Relaxed crystal structures

IrSi2 (Fm-3m), relaxed in r2SCAN:
{"group": "Fm-3m", "cell": {"a": 5.677}, "sites": [["Ir", "4a", 0, 0, 0], ["Si", "8c", 0.25, 0.25, 0.25]]}

IrSi2 (Fm-3m), relaxed in PBEsol:
{"group": "Fm-3m", "cell": {"a": 5.674}, "sites": [["Ir", "4a", 0, 0, 0], ["Si", "8c", 0.25, 0.25, 0.25]]}

IrSi2 (Cmce), relaxed in r2SCAN:
{"group": "Cmce", "cell": {"a": 11.136, "b": 5.632, "c": 5.621}, "sites": [["Ir", "8d", 0.1216, 0, 0], ["Si", "8f", 0, 0.3527, 0.1472], ["Si", "8e", 0.25, 0.2512, 0.25]]}

IrSi2 (P4/mbm), relaxed in r2SCAN:
{"group": "P4/mbm", "cell": {"a": 5.643, "c": 14.157}, "sites": [["Ir", "4e", 0, 0, 0.0956], ["Ir", "4f", 0, 0.5, 0.297], ["Ir", "2b", 0, 0, 0.5], ["Si", "4g", 0.148, 0.648, 0], ["Si", "8k", 0.2493, 0.7493, 0.1967], ["Si", "8k", 0.2501, 0.7501, 0.3983]]}

IrSi2 (P4/mbm), relaxed in r2SCAN:
{"group": "P4/mbm", "cell": {"a": 5.625, "c": 8.469}, "sites": [["Ir", "4e", 0, 0, 0.1598], ["Ir", "2c", 0, 0.5, 0.5], ["Si", "4g", 0.148, 0.648, 0], ["Si", "8k", 0.2495, 0.7495, 0.3311]]}

Ir3Si7 (Im-3m), relaxed in r2SCAN:
{"group": "Im-3m", "cell": {"a": 8.39}, "sites": [["Ir", "12e", 0.3385, 0, 0], ["Si", "12d", 0.25, 0, 0.5], ["Si", "16f", 0.1684, 0.1684, 0.1684]]}

IrSi2 (Pbca), relaxed in r2SCAN:
{"group": "Pbca", "cell": {"a": 10.833, "b": 8.17, "c": 8.128}, "sites": [["Ir", "8c", 0.2389, 0.9755, 0.0254], ["Ir", "8c", 0.0147, 0.7791, 0.2225], ["Si", "8c", 0.1335, 0.7181, 0.9802], ["Si", "8c", 0.124, 0.0357, 0.2804], ["Si", "8c", 0.8812, 0.7618, 0.9732], ["Si", "8c", 0.8756, 0.0145, 0.2363]]}

Ir2Si3 (P-3m1), relaxed in r2SCAN:
{"group": "P-3m1", "cell": {"a": 4.024, "c": 5.167}, "sites": [["Ir", "2d", "1/3", "2/3", 0.1747], ["Si", "1a", 0, 0, 0], ["Si", "2d", "1/3", "2/3", 0.6378]]}

Ir16Si31 (I-43m), relaxed in r2SCAN:
{"group": "I-43m", "cell": {"a": 11.307}, "sites": [["Ir", "8c", 0.1199, 0.1199, 0.1199], ["Ir", "24g", 0.3714, 0.3714, 0.1228], ["Si", "6b", 0, 0.5, 0.5], ["Si", "12e", 0.2539, 0, 0], ["Si", "12d", 0.25, 0.5, 0], ["Si", "24g", 0.247, 0.247, -0.0024], ["Si", "8c", 0.2432, 0.2432, 0.2432]]}

Ir7Si17 (Fm-3m), relaxed in r2SCAN:
{"group": "Fm-3m", "cell": {"a": 11.402}, "sites": [["Ir", "4a", 0, 0, 0], ["Ir", "24d", 0, 0.25, 0.25], ["Si", "4b", 0.5, 0.5, 0.5], ["Si", "32f", 0.1236, 0.1236, 0.1236], ["Si", "32f", 0.3696, 0.3696, 0.3696]]}

Ir5Si11 (Im-3m), relaxed in r2SCAN:
{"group": "Im-3m", "cell": {"a": 11.373}, "sites": [["Si", "2a", 0, 0, 0], ["Ir", "6b", 0, 0.5, 0.5], ["Ir", "24h", 0, 0.2486, 0.2486], ["Si", "16f", 0.1294, 0.1294, 0.1294], ["Si", "48k", 0.1252, 0.1252, 0.3767]]}

Ir4Si9 (I4/m), relaxed in r2SCAN:
{"group": "I4/m", "cell": {"a": 14.479, "c": 5.703}, "sites": [["Si", "2a", 0, 0, 0], ["Ir", "8h", 0.2291, 0.8477, 0], ["Ir", "8h", 0.3843, 0.0768, 0], ["Ir", "8h", 0.4618, 0.6897, 0], ["Si", "4d", 0, 0.5, 0.25], ["Si", "16i", 0.1192, 0.9206, 0.2555], ["Si", "16i", 0.3088, 0.9621, 0.2509], ["Si", "16i", 0.2704, 0.154, 0.2521]]}

IrSi2 (P-3m1), relaxed in r2SCAN:
{"group": "P-3m1", "cell": {"a": 4.071, "c": 6.848}, "sites": [["Ir", "2d", "1/3", "2/3", 0.2854], ["Si", "2c", 0, 0, 0.173], ["Si", "2d", "1/3", "2/3", 0.6318]]}

Ir9Si10 (P21/m), relaxed in PBEsol:
{"group": "P2_1/m", "cell": {"a": 27.537, "b": 3.25, "c": 6.229, "beta": 89.28}, "sites": [["Ir", "2e", 0.0007, 0.25, 0.2038], ["Ir", "2e", 0.1011, 0.25, 0.2906], ["Ir", "2e", 0.2015, 0.25, 0.1922], ["Ir", "2e", 0.3016, 0.25, 0.281], ["Ir", "2e", 0.404, 0.25, 0.1818], ["Ir", "2e", 0.9003, 0.25, 0.3017], ["Ir", "2e", 0.7998, 0.25, 0.2148], ["Ir", "2e", 0.6991, 0.25, 0.3116], ["Ir", "2e", 0.5973, 0.25, 0.2305], ["Si", "2e", 0.0364, 0.25, 0.5617], ["Si", "2e", 0.1367, 0.25, 0.9287], ["Si", "2e", 0.2368, 0.25, 0.5513], ["Si", "2e", 0.3375, 0.25, 0.9181], ["Si", "2e", 0.4326, 0.25, 0.5366], ["Si", "2e", 0.9361, 0.25, 0.9398], ["Si", "2e", 0.8358, 0.25, 0.573], ["Si", "2e", 0.7355, 0.25, 0.9508], ["Si", "2e", 0.6366, 0.25, 0.5897], ["Si", "2e", 0.5352, 0.25, 0.9694]]}

IrSi2 (C2/m), relaxed in r2SCAN:
{"group": "C2/m", "cell": {"a": 7.227, "b": 4.097, "c": 7.122, "beta": 122.73}, "sites": [["Ir", "4i", 0.0301, 0, 0.2278], ["Si", "4i", 0.3131, 0, 0.146], ["Si", "4i", 0.2295, 0, 0.633]]}

IrSi2 (C2/m), relaxed in PBEsol:
{"group": "C2/m", "cell": {"a": 7.204, "b": 4.118, "c": 7.048, "beta": 122.59}, "sites": [["Ir", "4i", 0.0303, 0, 0.2261], ["Si", "4i", 0.317, 0, 0.1466], ["Si", "4i", 0.2302, 0, 0.6342]]}
